Relaxed structures from a DFT study of gaseous Ru(CO)3(N2); name: tricarbonyl(dinitrogen)ruthenium

They can include metastable forms and fragments. An ion may have rearranged or come apart. Learned potentials proposed many of the starting structures.

The neutral form of Ru(CO)3(N2) (3 C, 2 N, 3 O and 1 Ru atoms, singlet), relaxed in ωB97X-D3(BJ):
9
pbc="F F F"
Ru -0.054 0.268 -0.171
C -0.998 -1.177 -1.005
O -1.514 -2.138 -1.339
C -1.589 0.645 0.829
O -2.529 0.906 1.419
C 1.006 0.72 1.362
O 1.596 0.807 2.335
N 1.608 0.029 -1.384
N 2.474 -0.061 -2.045

The cation of Ru(CO)3(N2) (3 C, 2 N, 3 O and 1 Ru atoms, charge +1, doublet), relaxed in ωB97X-D3(BJ):
9
pbc="F F F"
Ru -0.013 0.006 0.006
C -1.11 -1.132 -1.224
O -1.745 -1.764 -1.899
C -1.618 0.469 0.956
O -2.558 0.737 1.513
C 1.031 1.153 1.274
O 1.595 1.799 1.996
N 1.754 -0.503 -1.042
N 2.664 -0.766 -1.582

The anion of Ru(CO)3(N2) (3 C, 2 N, 3 O and 1 Ru atoms, charge -1, doublet), relaxed in ωB97X-D3(BJ):
9
pbc="F F F"
Ru 0.175 0.074 0.166
C -1.461 -0.565 0.85
O -2.527 -0.93 1.129
C -0.41 1.84 0.106
O -0.819 2.924 0.025
C 0.658 0.051 -1.655
O 0.803 0.038 -2.807
N 1.455 -1.314 0.908
N 2.126 -2.117 1.277
